Relaxed surfaces of Zr4SnGe3Ni4 (P-43m)

Miller indices refer to the conventional cell with roughly a = 5.9 Å. A slab's termination, or an adsorbate's site, needn't be the most stable one. Unless it was free, the lattice is the bulk crystal's, which may come from another functional.

A (100) slab (6 Ge, 8 Ni, 2 Sn and 8 Zr atoms), relaxed in r2SCAN+rVV10 with the first 10 atoms held:
24
Lattice="5.9076 0 0 0 5.9076 0 0 0 26.8151" pbc="T T F"
Ge 0 0 11.905
Zr 2.954 0 11.905
Zr 0 2.954 11.905
Sn 2.954 2.954 11.905
Ni 4.457 1.451 13.408
Ni 1.451 4.457 13.408
Zr 0 0 14.858
Ge 2.954 0 14.858
Ge 0 2.954 14.858
Zr 2.954 2.954 14.858
Ni 1.487 4.421 7.804
Zr 3.06 2.847 8.933
Ge 0.011 2.96 8.942
Ge 2.947 5.896 8.942
Zr 5.817 0.09 8.986
Ni 1.449 1.447 10.424
Ni 4.46 4.459 10.424
Ni 1.474 1.477 16.275
Ni 4.431 4.434 16.275
Zr 0.038 3.008 17.74
Zr 2.9 5.87 17.74
Ge 0.049 5.859 17.758
Sn 2.948 2.959 18.028
Ni 4.595 1.312 19.044

A (110) slab (9 Ge, 12 Ni, 3 Sn and 12 Zr atoms), relaxed in r2SCAN+rVV10:
36
Lattice="5.9076 0 0 0 8.3546 0 0 0 27.6058" pbc="T T F"
Ni 1.285 0.392 7.541
Ge 5.674 2.184 7.541
Zr 2.803 2.346 7.817
Sn 2.97 8.198 9.417
Zr 0.117 4.07 9.594
Zr 0.014 0.051 9.667
Ni 4.425 2.092 9.722
Ge 3.036 4.2 9.729
Ni 4.504 6.16 9.735
Zr 2.956 1.991 11.734
Ge 0.011 2.057 11.736
Ni 1.472 4.123 11.689
Ge 0.073 6.21 11.682
Zr 3.009 6.252 11.706
Ni 1.474 8.305 11.725
Ni 4.494 1.998 13.803
Zr 0.031 4.139 13.803
Sn 2.988 4.133 13.803
Ni 4.506 6.262 13.803
Zr 0.041 8.299 13.803
Ge 2.997 8.296 13.803
Zr 2.956 1.991 15.872
Ge 0.011 2.057 15.87
Ni 1.472 4.123 15.917
Ge 0.073 6.21 15.924
Zr 3.009 6.252 15.9
Ni 1.474 8.305 15.88
Zr 0.014 0.051 17.939
Ni 4.425 2.092 17.884
Ge 3.036 4.2 17.877
Ni 4.504 6.16 17.871
Zr 0.117 4.07 18.012
Sn 2.97 8.198 18.189
Zr 2.803 2.346 19.789
Ni 1.285 0.392 20.065
Ge 5.674 2.184 20.064

A (100) slab (6 Ge, 8 Ni, 2 Sn and 8 Zr atoms), relaxed in r2SCAN+rVV10 with the first 12 atoms held:
24
Lattice="5.9076 0 0 0 5.9076 0 0 0 25.3121" pbc="T T F"
Zr 0 0 10.454
Ge 2.954 0 10.454
Ge 0 2.954 10.454
Zr 2.954 2.954 10.454
Ni 1.451 1.451 11.905
Ni 4.457 4.457 11.905
Ge 0 0 13.408
Zr 2.954 0 13.408
Zr 0 2.954 13.408
Sn 2.954 2.954 13.408
Ni 4.457 1.451 14.911
Ni 1.451 4.457 14.911
Sn 2.954 2.954 7.33
Ge 0 0 7.543
Zr 2.954 0 7.564
Zr 0 2.954 7.564
Ni 4.438 1.47 9.034
Ni 1.47 4.438 9.034
Zr 0 0 16.309
Ge 2.954 0 16.433
Ge 0 2.954 16.433
Zr 2.954 2.954 16.361
Ni 1.474 1.474 17.643
Ni 4.434 4.434 17.643

A (111) slab (9 Ge, 12 Ni, 3 Sn and 12 Zr atoms), relaxed in r2SCAN+rVV10 with the first 12 atoms held:
36
Lattice="8.3546 0 0 4.1773 7.2353 0 0 0 23.5268" pbc="T T F"
Sn 0 0 10.911
Ge 4.177 0 10.911
Ge 2.089 3.618 10.911
Ge 6.266 3.618 10.911
Ni 8.355 4.824 11.718
Ni 2.126 1.227 11.779
Ni 6.229 1.227 11.779
Ni 4.177 4.781 11.779
Zr 4.177 2.412 12.616
Zr 8.355 2.412 12.616
Zr 6.266 6.029 12.616
Zr 10.443 6.029 12.616
Sn 4.177 2.412 7.473
Ge 8.355 2.396 7.841
Ge 6.253 6.037 7.841
Ge 10.457 6.037 7.841
Ni 0 0 8.305
Ni 6.301 3.638 8.342
Ni 10.408 3.638 8.342
Ni 8.355 7.194 8.342
Zr 2.132 1.231 9.181
Zr 6.223 1.231 9.181
Zr 4.177 4.774 9.181
Zr 8.355 4.824 9.201
Ge 2.08 1.201 14.315
Ge 6.274 1.201 14.315
Ge 4.177 4.833 14.315
Sn 8.355 4.824 14.352
Ni 4.177 2.412 15.182
Ni 8.355 2.368 15.22
Ni 6.228 6.051 15.22
Ni 10.481 6.051 15.22
Zr 0 0 15.952
Zr 4.177 0.059 15.96
Zr 2.14 3.588 15.96
Zr 6.215 3.588 15.96

A (221) slab (18 Ge, 24 Ni, 6 Sn and 24 Zr atoms), relaxed in r2SCAN+rVV10 with the first 28 atoms held:
72
Lattice="8.3546 0 0 4.1773 12.5318 0 0 0 26.8151" pbc="T T F"
Ge 4.177 1.392 11.438
Sn 8.355 1.392 11.438
Zr 6.266 7.658 11.438
Zr 10.443 7.658 11.438
Ni 2.126 2.81 11.939
Ni 6.229 2.81 11.939
Zr 4.177 4.177 12.423
Zr 8.355 4.177 12.423
Ge 6.266 10.443 12.423
Ge 10.443 10.443 12.423
Ni 4.177 11.799 12.941
Ni 8.355 11.823 12.872
Zr 2.089 0.696 13.408
Zr 6.266 0.696 13.408
Ge 4.177 6.962 13.408
Sn 8.355 6.962 13.408
Ni 6.229 8.379 13.909
Ni 10.48 8.379 13.909
Ge 2.089 3.481 14.392
Ge 6.266 3.481 14.392
Zr 4.177 9.747 14.392
Zr 8.355 9.747 14.392
Ni 4.177 4.861 14.841
Ni 8.355 4.836 14.911
Ge 0 0 15.377
Sn 4.177 0 15.377
Zr 2.089 6.266 15.377
Zr 6.266 6.266 15.377
Sn 4.177 2.909 7.483
Ge 8.355 2.988 7.876
Ni 2.035 4.218 8.156
Ni 6.32 4.218 8.156
Zr 4.177 5.617 8.583
Zr 8.355 5.703 8.555
Ge 6.247 11.958 8.823
Ge 10.462 11.958 8.823
Ni 8.355 0.701 8.943
Ni 4.177 0.67 8.98
Sn 4.177 8.388 9.253
Zr 2.139 2.13 9.454
Zr 6.215 2.13 9.454
Ge 8.355 8.437 9.621
Ni 6.318 9.766 9.951
Ni 10.391 9.766 9.951
Ge 2.089 4.903 10.481
Ge 6.265 4.903 10.481
Zr 4.177 11.063 10.456
Zr 8.355 11.122 10.452
Ni 8.355 6.238 10.907
Ni 4.177 6.229 10.973
Ni 2.047 1.379 15.874
Ni 6.308 1.379 15.874
Zr 4.177 2.798 16.315
Zr 8.355 2.779 16.306
Ge 6.272 9.088 16.372
Ge 10.437 9.088 16.372
Ni 8.355 10.442 16.913
Ni 4.177 10.489 16.87
Ge 8.355 5.604 17.327
Sn 4.177 5.608 17.376
Zr 6.222 11.872 17.403
Zr 10.487 11.872 17.403
Ni 6.306 7.003 17.866
Ni 10.403 7.003 17.866
Zr 4.177 8.437 18.248
Ge 2.082 2.247 18.255
Ge 6.272 2.247 18.255
Zr 8.355 8.37 18.255
Ni 4.177 3.464 18.734
Ni 8.355 3.549 18.668
Zr 2.027 4.853 19.23
Zr 6.327 4.853 19.23

A (210) slab (12 Ge, 16 Ni, 4 Sn and 16 Zr atoms), relaxed in r2SCAN+rVV10 with the first 18 atoms held:
48
Lattice="5.9076 0 0 0 13.2097 0 0 0 24.9424" pbc="T T F"
Ni 4.457 0.696 10.814
Ni 1.451 7.277 10.767
Zr 0 2.642 11.463
Ge 2.954 2.642 11.463
Ge 0 9.247 11.463
Zr 2.954 9.247 11.463
Ni 4.457 4.588 12.112
Ni 1.451 11.217 12.158
Ge 0 0 12.784
Zr 2.954 0 12.784
Zr 0 6.605 12.784
Sn 2.954 6.605 12.784
Ni 1.451 1.993 13.409
Ni 4.457 8.621 13.456
Ge 0 3.963 14.105
Zr 2.954 3.963 14.105
Zr 0 10.568 14.105
Ge 2.954 10.568 14.105
Sn 2.764 4.036 7.273
Zr 2.778 10.251 7.621
Ge 0 10.508 7.589
Zr 5.722 3.725 7.706
Ni 1.388 12.496 8.19
Ni 4.451 5.915 8.271
Ge 0.053 1.264 8.841
Zr 3.036 1.445 8.805
Ge 3.031 7.863 8.846
Zr 0.099 7.993 8.814
Ni 1.455 3.29 9.544
Ni 4.438 9.854 9.509
Ge 0.039 5.302 10.127
Zr 2.988 5.263 10.103
Sn 2.98 11.917 10.075
Zr 0.025 11.89 10.156
Ni 4.387 12.51 14.743
Ni 1.443 5.945 14.776
Zr 5.906 1.286 15.363
Ge 0.053 7.975 15.43
Zr 2.968 7.95 15.423
Sn 2.961 1.401 15.629
Ni 4.502 3.444 15.992
Ni 1.469 9.924 15.987
Ge 3.079 5.336 16.713
Zr 0.109 5.35 16.681
Zr 2.994 11.827 16.688
Ge 5.891 11.79 16.724
Ni 4.502 7.238 17.206
Ni 1.298 0.415 17.314

A (310) slab (18 Ge, 24 Ni, 6 Sn and 24 Zr atoms), relaxed in r2SCAN+rVV10 with the first 24 atoms held:
72
Lattice="5.9076 0 0 0 18.6814 0 0 0 25.3244" pbc="T T F"
Ni 4.457 3.703 11.236
Ge 0 8.407 11.253
Zr 2.954 8.407 11.253
Ni 4.457 13.11 11.269
Ge 0 17.747 11.253
Zr 2.954 17.747 11.253
Ni 1.451 0.951 12.154
Zr 0 5.604 12.187
Sn 2.954 5.604 12.187
Ni 1.451 10.258 12.22
Zr 0 14.945 12.187
Ge 2.954 14.945 12.187
Ge 0 2.802 13.121
Zr 2.954 2.802 13.121
Ni 4.457 7.506 13.137
Ge 0 12.143 13.121
Zr 2.954 12.143 13.121
Ni 4.457 16.78 13.104
Ni 1.451 14.028 14.022
Zr 0 0 14.055
Sn 2.954 0 14.055
Ni 1.451 4.654 14.088
Zr 0 9.341 14.055
Ge 2.954 9.341 14.055
Ge 0.039 0.922 7.631
Zr 2.876 0.91 7.631
Zr 2.768 9.971 7.582
Ge 0.004 10.193 7.602
Ni 4.512 5.671 7.711
Ni 4.639 14.886 7.712
Sn 2.968 16.781 8.231
Ge 2.999 7.416 8.448
Zr 0.108 7.533 8.48
Ni 1.4 12.079 8.461
Zr 0.055 16.905 8.504
Ni 1.489 2.77 8.56
Ge 0.069 4.656 9.344
Ni 4.4 0.036 9.434
Zr 2.99 4.674 9.366
Ni 4.429 9.279 9.396
Ge 0.098 13.985 9.393
Zr 2.994 14.066 9.415
Zr 0.003 1.89 10.331
Ge 2.964 1.889 10.327
Ni 1.462 6.56 10.305
Zr 0.014 11.211 10.328
Sn 2.972 11.222 10.267
Ni 1.481 15.884 10.359
Ni 4.478 1.899 14.98
Ge 0.017 6.522 14.99
Zr 2.974 6.534 15.034
Ni 4.426 11.178 14.951
Zr 2.975 15.848 14.976
Ge 0.039 15.884 15.004
Zr 0.029 3.718 15.889
Ni 1.428 8.394 15.855
Zr 0.027 13.046 15.874
Ni 1.444 17.753 15.923
Ge 3.02 3.741 15.964
Sn 2.99 13.099 16.146
Ge 0.061 0.989 16.848
Ni 4.428 5.629 16.759
Zr 2.995 10.14 16.81
Ge 5.851 10.248 16.82
Ni 4.5 15.112 16.776
Zr 3.091 0.895 16.88
Ni 1.554 2.735 17.589
Zr 5.687 7.685 17.632
Ni 1.353 11.894 17.672
Ge 3.005 16.909 17.674
Zr 5.772 17.085 17.676
Sn 2.734 7.349 18.01

A (311) slab (18 Ge, 24 Ni, 6 Sn and 24 Zr atoms), relaxed in r2SCAN+rVV10 with the first 32 atoms held:
72
Lattice="8.3546 0 0 4.1773 13.8545 0 0 0 25.2813" pbc="T T F"
Zr 4.177 2.519 10.657
Zr 8.355 2.519 10.657
Zr 6.266 9.446 10.657
Zr 10.443 9.446 10.657
Ni 8.355 4.993 11.094
Ni 4.177 5.06 11.062
Ni 6.303 11.976 11.125
Ni 10.406 11.976 11.125
Ge 2.089 0.63 11.547
Ge 6.266 0.63 11.547
Ge 4.177 7.557 11.547
Sn 8.355 7.557 11.547
Zr 2.089 5.668 12.438
Zr 6.266 5.668 12.438
Zr 4.177 12.595 12.438
Zr 8.355 12.595 12.438
Ni 8.355 1.282 12.844
Ni 4.177 1.215 12.875
Ni 6.229 8.198 12.907
Ni 10.48 8.198 12.907
Sn 4.177 3.778 13.328
Ge 8.355 3.778 13.328
Ge 6.266 10.706 13.328
Ge 10.443 10.706 13.328
Zr 2.089 1.889 14.219
Zr 6.266 1.889 14.219
Zr 4.177 8.816 14.219
Zr 8.355 8.816 14.219
Ni 8.355 11.358 14.625
Ni 2.052 4.419 14.688
Ni 6.303 4.419 14.688
Ni 4.177 11.291 14.656
Ni 4.177 12.878 7.586
Ni 2.086 5.663 7.751
Ni 6.269 5.663 7.751
Ni 8.355 12.507 7.761
Sn 4.177 1.254 7.891
Ge 8.355 1.227 8.187
Ge 6.263 8.006 8.199
Ge 10.446 8.006 8.199
Zr 4.177 6.215 8.912
Zr 8.355 6.208 8.875
Zr 6.288 13.242 8.922
Zr 10.421 13.242 8.922
Ni 8.355 8.77 9.222
Ni 2.065 1.88 9.303
Ni 6.29 1.88 9.303
Ni 4.177 8.66 9.315
Sn 4.177 11.246 9.593
Ge 2.085 4.335 9.784
Ge 6.269 4.335 9.784
Ge 8.355 11.254 9.789
Ge 2.079 6.867 15.082
Ge 6.276 6.867 15.082
Sn 4.177 13.812 15.133
Ge 8.355 13.813 15.122
Zr 4.177 4.937 16.121
Zr 8.355 4.949 16.076
Zr 6.269 11.876 16.064
Zr 10.44 11.876 16.064
Ni 4.177 7.437 16.376
Ni 8.355 7.478 16.418
Ni 2.124 0.614 16.465
Ni 6.231 0.614 16.465
Ge 2.087 3.146 16.848
Ge 6.268 3.146 16.848
Ge 4.177 10.015 16.825
Sn 8.355 10.097 17.065
Zr 4.177 1.459 17.517
Zr 6.193 8.236 17.502
Zr 10.516 8.236 17.502
Zr 8.355 1.519 17.57

A (110) slab (18 Ge, 24 Ni, 6 Sn and 24 Zr atoms), relaxed in r2SCAN+rVV10:
72
Lattice="8.3546 0 0 0 11.8151 0 0 0 27.6058" pbc="T T F"
Zr 2.152 8.78 7.578
Zr 6.203 8.78 7.578
Ni 0 10.362 7.667
Ni 4.177 10.226 7.767
Ge 2.092 11.506 7.856
Ge 6.262 11.506 7.856
Sn 0 3.04 9.312
Ni 2.15 1.471 9.601
Ni 6.204 1.471 9.601
Zr 0 5.904 9.635
Zr 4.177 5.922 9.605
Ni 2.15 7.379 9.644
Ni 6.204 7.379 9.644
Zr 0 0.094 9.703
Ge 4.177 8.821 9.705
Sn 0 8.861 9.651
Zr 4.177 11.805 9.684
Ge 4.177 2.784 9.822
Ni 4.177 4.493 11.602
Zr 2.004 3.003 11.657
Zr 6.351 3.003 11.657
Ni 0 4.537 11.7
Ge 2.095 5.955 11.688
Ge 6.26 5.955 11.688
Zr 2.091 8.913 11.747
Zr 6.264 8.913 11.747
Ge 2.089 0.041 11.763
Ge 6.266 0.041 11.763
Ni 0 10.406 11.793
Ni 4.177 10.398 11.756
Sn 4.177 2.99 13.726
Zr 4.177 0.047 13.848
Zr 0 0.06 13.826
Ni 2.048 1.501 13.786
Ni 6.307 1.501 13.786
Ge 0 3.004 13.791
Zr 0 5.968 13.78
Zr 4.177 5.955 13.758
Ni 2.048 7.408 13.82
Ni 6.307 7.408 13.82
Ge 0 8.911 13.815
Sn 4.177 8.898 13.88
Ni 0 4.498 15.813
Ge 2.089 5.949 15.843
Ge 6.266 5.949 15.843
Ge 2.095 0.048 15.918
Ge 6.26 0.048 15.918
Zr 2.091 3.005 15.859
Zr 6.264 3.005 15.859
Ni 4.177 4.49 15.85
Zr 2.004 8.911 15.949
Zr 6.351 8.911 15.949
Ni 0 10.444 15.906
Ni 4.177 10.401 16.004
Ge 4.177 8.691 17.784
Ge 4.177 2.913 17.901
Zr 4.177 5.898 17.922
Zr 0 6.001 17.903
Zr 4.177 0.014 18.001
Ni 2.15 1.471 17.962
Ni 6.204 1.471 17.962
Sn 0 2.954 17.954
Ni 2.15 7.379 18.005
Ni 6.204 7.379 18.005
Zr 0 11.812 17.971
Sn 0 8.947 18.294
Ge 2.092 5.598 19.75
Ge 6.262 5.598 19.75
Ni 4.177 4.319 19.839
Ni 0 4.455 19.939
Zr 2.152 2.873 20.027
Zr 6.203 2.873 20.027
